Relaxed point defects in CuTaTi5O13 (Cm)

Each is one defect in a periodic cell, named by the atoms that it adds and removes. Nearby atoms may have rearranged, and its site needn't be the most stable one. Unless it was free, the lattice is the bulk crystal's, which may come from another functional.

Ta in place of one O atom (Cu3O38Ta4Ti15, charge -3), loosely relaxed in r2SCAN:
60
Lattice="7.6218 -5.6006 -0.1547 7.6218 5.6006 -0.1547 -1.716 0 9.3079" pbc="T T T"
O 15.139 0 -0.297
O 4.973 -1.866 0.619
O 12.625 0.001 0.58
O 4.974 1.866 0.621
Ta 9.177 -1.851 0.655
O 9.716 0 0.747
Ta 9.177 1.85 0.655
O 9.662 -3.726 0.875
Ta 1.498 0 0.871
O 9.661 3.726 0.874
Ti 3.93 -1.947 2.016
O 10.925 -1.803 1.985
Ti 11.593 0 1.975
O 10.925 1.802 1.986
Ti 3.93 1.947 2.018
O 3.47 -0.001 2.175
O 8.295 -1.796 2.411
O 8.296 1.794 2.41
O 0.773 0 2.625
O 5.081 -2.146 3.548
O 12.809 0 3.476
O 5.081 2.145 3.55
Ta 5.044 0.001 3.692
O 10.069 -0.001 3.653
Ti 9.424 -1.84 3.837
Ti 9.425 1.838 3.837
O 2.395 -1.967 3.871
O 2.397 1.967 3.87
Ti 2.346 0 3.971
Cu -0.566 0 4.205
Ti 11.743 0 5.033
O 11.035 -1.762 5.139
O 11.035 1.763 5.138
Ti 4.067 -1.947 5.182
Ti 4.065 1.947 5.184
O 8.418 -1.869 5.393
O 0.982 -0.001 5.436
O 8.42 1.862 5.392
Cu 6.607 -1.156 5.511
Cu 6.603 1.162 5.516
O 12.764 0 6.489
O 5.236 -2.089 6.642
O 5.236 2.093 6.643
O 2.585 -1.853 6.82
O 10.078 0 6.829
O 2.587 1.853 6.82
Ti 9.639 -1.881 6.905
Ti 9.641 1.881 6.906
Ti 1.943 0 7.016
O 3.798 0 7.987
O 3.691 -3.746 8.126
Ti 11.761 0 8.121
O 3.69 3.746 8.127
Ti 4.206 -1.858 8.221
O 8.464 -1.948 8.242
Ti 4.206 1.86 8.223
O 8.465 1.947 8.242
O 0.866 0 8.444
O 5.825 -1.809 9.147
O 5.826 1.807 9.146

Ta in place of one O atom (Cu3O38Ta4Ti15, charge +2, atomic moments summing to 0.8 μB), loosely relaxed in r2SCAN:
60
Lattice="7.6218 -5.6006 -0.1547 7.6218 5.6006 -0.1547 -1.716 0 9.3079" pbc="T T T"
O 7.616 2.482 -0.042
Ta 9.216 -1.866 0.636
Ta 1.833 -0.086 0.58
Ta 9.408 1.882 0.569
Ta 6.969 4.254 0.745
O 9.529 -3.779 0.784
O 2.505 -1.921 0.797
O 9.89 0.007 0.792
O 5.083 1.879 0.836
O 5.257 -1.814 0.895
O 13.05 -0.195 0.87
Ti 11.608 -0.039 2.042
O 11.06 1.855 1.987
O 10.985 -1.917 2.052
Ti 4.116 -1.878 2.172
O 3.271 -0.008 2.181
Ti 3.991 1.857 2.214
O 0.541 -0.499 2.299
O 8.417 1.869 2.278
O 8.355 -1.771 2.391
O 12.748 -0.005 3.577
Ti 1.812 -0.069 3.746
O 10.13 -0.017 3.671
O 5.085 1.818 3.735
Ti 9.511 1.85 3.72
O 2.436 -1.89 3.799
Ti 9.49 -1.907 3.772
O 5.14 -1.848 3.78
O 2.375 1.84 3.795
Cu 6.73 1.777 4.571
Cu 6.714 -5.541 4.669
Cu 6.758 -1.85 4.734
O 11.144 -1.879 5.142
Ti 11.656 -0.003 5.086
O 11.077 1.857 5.117
O 8.444 1.802 5.233
Ti 4.003 -1.865 5.289
O 0.831 0.042 5.336
O 3.387 -0.004 5.251
Ti 4.033 1.831 5.334
O 8.495 -1.866 5.37
O 12.875 0.13 6.476
O 5.12 -1.847 6.649
O 10.225 0.003 6.742
O 5.174 1.742 6.696
O 2.439 -1.864 6.823
Ti 9.576 1.883 6.825
Ti 9.658 -1.851 6.905
Ti 1.976 -0.005 6.901
O 2.599 1.885 6.913
Ti 11.846 0.161 7.984
O 8.287 1.738 8.04
O 0.586 0.009 8.088
O 3.586 -3.643 8.221
O 3.554 -0.022 8.187
O 8.597 -1.896 8.285
Ti 4.151 1.866 8.329
O 3.865 3.773 8.302
Ti 4.199 -1.793 8.363
O 5.908 -1.673 9.071

Ta in place of one O atom (Cu3O38Ta4Ti15, charge -2, atomic moments summing to 0.8 μB), loosely relaxed in r2SCAN:
60
Lattice="7.6218 -5.6006 -0.1547 7.6218 5.6006 -0.1547 -1.716 0 9.3079" pbc="T T T"
O 15.124 -0.001 -0.292
O 4.962 -1.849 0.622
O 12.625 0.001 0.579
O 4.961 1.849 0.625
Ta 9.173 -1.85 0.651
O 9.715 0 0.731
Ta 9.173 1.85 0.651
O 9.661 -3.735 0.884
Ta 1.479 0 0.858
O 9.66 3.734 0.883
Ti 3.921 -1.959 2.014
O 10.92 -1.803 1.98
Ti 11.597 0.001 1.973
O 10.92 1.803 1.98
Ti 3.919 1.961 2.015
O 3.509 0 2.234
O 8.294 -1.793 2.407
O 8.295 1.793 2.407
O 0.797 -0.001 2.64
O 5.084 -2.142 3.538
O 12.813 0 3.477
O 5.085 2.143 3.537
Ta 5.108 0.003 3.676
O 10.072 0 3.65
Ti 9.425 -1.838 3.829
Ti 9.426 1.839 3.829
O 2.409 -1.96 3.871
O 2.408 1.961 3.87
Ti 2.28 0 4.002
Cu -0.553 0 4.195
Ti 11.746 -0.001 5.03
O 11.039 -1.764 5.131
O 11.04 1.763 5.13
Ti 4.09 -1.972 5.183
Ti 4.084 1.967 5.182
O 8.415 -1.858 5.385
O 8.416 1.855 5.385
Cu 6.605 -1.156 5.52
O 0.99 -0.001 5.459
Cu 6.603 1.164 5.527
O 12.755 -0.001 6.493
O 5.244 -2.104 6.641
O 5.24 2.106 6.64
O 2.599 -1.841 6.802
O 10.067 -0.001 6.833
O 2.599 1.839 6.802
Ti 9.628 -1.883 6.902
Ti 9.629 1.882 6.903
Ti 1.952 -0.001 7.063
O 3.793 0 7.971
O 3.676 -3.741 8.126
Ti 11.742 -0.001 8.113
O 3.675 3.741 8.126
O 8.458 -1.971 8.236
Ti 4.208 -1.869 8.223
Ti 4.207 1.869 8.224
O 8.459 1.969 8.236
O 0.864 -0.001 8.46
O 5.82 -1.805 9.144
O 5.82 1.804 9.144

Ta in place of one Cu atom (Cu2O39Ta4Ti15, charge +4), loosely relaxed in r2SCAN:
60
Lattice="7.6218 -5.6006 -0.1547 7.6218 5.6006 -0.1547 -1.716 0 9.3079" pbc="T T T"
O 7.552 1.878 -0.143
O 7.607 -1.928 0
Ta 9.41 -1.903 0.372
Ta 1.673 -0.019 0.591
O 12.592 -0.013 0.567
Ta 9.2 1.856 0.643
O 4.922 1.875 0.682
O 9.739 -3.759 0.819
O 5.004 -1.89 0.753
O 9.706 -0.047 0.85
O 9.695 3.739 0.862
Ti 11.545 0.009 1.931
O 10.83 -1.885 2.008
O 10.93 1.842 2.043
Ti 3.951 -1.922 2.145
Ti 3.984 1.865 2.134
O 3.262 -0.03 2.231
O 8.315 1.8 2.414
O 0.579 0.145 2.517
O 7.828 -2.782 3.072
O 12.901 0.346 3.442
Ta 7.116 -4.452 3.507
O 5.163 1.828 3.637
O 4.992 -1.983 3.665
O 10.081 -0.085 3.652
Ti 9.501 -1.953 3.804
Ti 9.483 1.762 3.777
O 2.578 1.855 3.825
O 2.329 -1.891 3.893
Ti 2.1 -0.069 3.861
Cu 6.86 1.731 4.371
O 0.578 0.483 5.019
O 11.146 -1.875 5.085
Ti 11.754 0.03 5.116
O 11.122 1.84 5.102
Ti 4.157 1.852 5.233
Ti 4.076 -1.942 5.261
O 3.418 -0.034 5.288
O 8.462 1.756 5.332
O 8.57 -1.757 5.352
Cu 6.882 -1.752 6.03
O 12.863 0.033 6.434
O 5.191 1.785 6.647
O 5.208 -1.84 6.674
O 10.28 0.011 6.693
O 2.545 -1.88 6.849
Ti 9.847 -1.867 6.804
O 2.586 1.856 6.842
Ti 9.601 1.86 6.88
Ti 2.228 -0.014 7.105
O 8.446 -1.867 8.024
O 3.75 -3.726 8.133
Ti 11.856 0.038 8.136
O 3.781 3.745 8.113
O 3.711 -0.029 8.183
O 0.841 -0.004 8.257
O 8.526 1.822 8.275
Ti 4.242 1.895 8.328
Ti 4.238 -1.938 8.451
O 13.478 0.02 8.986

Ti in place of one Ta atom (Cu6O78Ta5Ti31, charge -1), loosely relaxed in r2SCAN:
120
Lattice="7.6218 -9.3343 -0.1547 -1.716 -7.4674 9.3079 -5.9058 -5.6006 -9.1532" pbc="T T T"
O -0.893 -11.196 -8.398
O -3.755 -7.448 -8.135
Ti -1.922 -11.192 -7.005
Ti -1.936 -7.445 -7.018
O -2.551 -9.332 -6.921
O -5.169 -5.596 -6.625
O -0.793 -14.935 -5.457
O -0.792 -11.205 -5.457
O -0.789 -7.482 -5.455
O -3.469 -11.204 -5.286
O -3.468 -7.477 -5.282
Ti -4.016 -5.598 -5.281
O -3.468 -3.722 -5.282
Ti -4.015 -9.333 -5.227
Cu 0.882 -14.929 -4.651
Cu 0.874 -18.653 -4.623
Cu 0.874 -11.223 -4.632
Cu 0.878 -7.478 -4.621
Ti -1.851 -14.929 -3.871
O 2.559 -14.929 -3.856
O -2.41 -13.069 -3.885
Ti -1.854 -11.206 -3.872
O -2.414 -9.339 -3.871
Ti -1.847 -7.465 -3.888
O -2.405 -5.601 -3.879
Ti -1.846 -3.74 -3.887
O 2.555 -11.196 -3.83
O -5.069 -9.334 -3.678
O -0.722 -18.661 -2.518
O -0.729 -14.936 -2.511
O -0.727 -11.204 -2.513
O -0.728 -7.466 -2.516
O -0.724 -3.742 -2.519
O 4.266 -13.062 -2.429
O 4.275 -9.334 -2.437
O -3.36 -14.941 -2.268
Ti 3.718 -14.93 -2.293
O -3.359 -11.2 -2.266
Ti 3.744 -11.193 -2.267
O -3.358 -7.464 -2.274
Ti -3.936 -13.069 -2.073
Ti -3.896 -9.332 -2.112
O 5.445 -11.201 -1.177
O -2.195 -16.806 -1.023
O -2.195 -13.07 -1.019
O -2.194 -9.33 -1.024
Ti 5.987 -9.337 -0.961
O -2.201 -5.597 -1.03
O 2.589 -14.939 -0.934
O 2.605 -11.2 -0.918
O 2.607 -7.473 -0.913
Ti -1.699 -18.676 -0.829
Ti -1.716 -14.935 -0.829
Ti -1.716 -11.205 -0.833
O -5.029 -9.33 -0.765
Ti -1.71 -7.459 -0.843
Ti -1.699 -3.73 -0.841
O -5.036 -13.073 -0.739
O 7.603 -9.337 -0.151
O -0.048 -18.699 -0.007
O -0.049 -14.946 -0.011
O -0.046 -11.205 -0.017
O -0.047 -7.451 -0.014
O -0.049 -3.707 -0.009
Ta 1.607 -18.718 0.797
Ta 1.605 -14.956 0.783
O 5.01 -13.068 0.751
Ta 1.602 -11.201 0.785
O 5.01 -9.33 0.757
Ta 1.6 -7.447 0.794
Ta 1.605 -3.685 0.797
O -2.607 -14.932 0.905
O -2.601 -11.199 0.905
O -2.607 -7.466 0.906
O 2.137 -16.816 1.001
Ti -6.038 -13.068 0.951
O 2.134 -13.074 0.999
O 2.131 -9.329 1.004
O 2.136 -5.587 1.004
O -5.469 -11.222 1.171
Ti 3.987 -13.071 2.144
Ti 3.985 -9.331 2.145
O 3.361 -14.939 2.225
O 3.358 -11.203 2.225
O 3.358 -7.463 2.228
Ti -3.652 -11.223 2.285
Ti -3.638 -7.478 2.296
O -4.227 -13.068 2.442
O -4.266 -9.337 2.385
O 0.715 -18.663 2.56
O 0.722 -14.939 2.55
O 0.717 -11.203 2.551
O 0.718 -7.465 2.556
O 0.714 -3.739 2.56
O 5.118 -13.062 3.693
O -2.511 -11.188 3.848
O -2.509 -7.47 3.844
Ti 1.889 -18.67 3.928
O 2.439 -16.799 3.863
Ti 1.892 -14.938 3.925
O 2.438 -13.068 3.862
Ti 1.889 -11.2 3.924
O 2.433 -9.336 3.864
Ti 1.886 -7.468 3.936
Cu -0.843 -11.195 4.669
Cu -0.849 -7.476 4.676
O 3.496 -18.667 5.28
Ti 4.061 -16.805 5.279
O 3.5 -14.933 5.273
Ti 4.059 -13.065 5.277
O 3.49 -11.201 5.276
O 0.847 -14.94 5.476
O 0.836 -11.206 5.469
O 0.828 -7.471 5.472
O -2.428 -7.468 6.782
O 2.556 -13.075 6.88
Ti 2.028 -14.946 7.047
Ti 2.01 -11.205 7.042
O 3.731 -14.937 8.131
O 0.875 -11.212 8.385
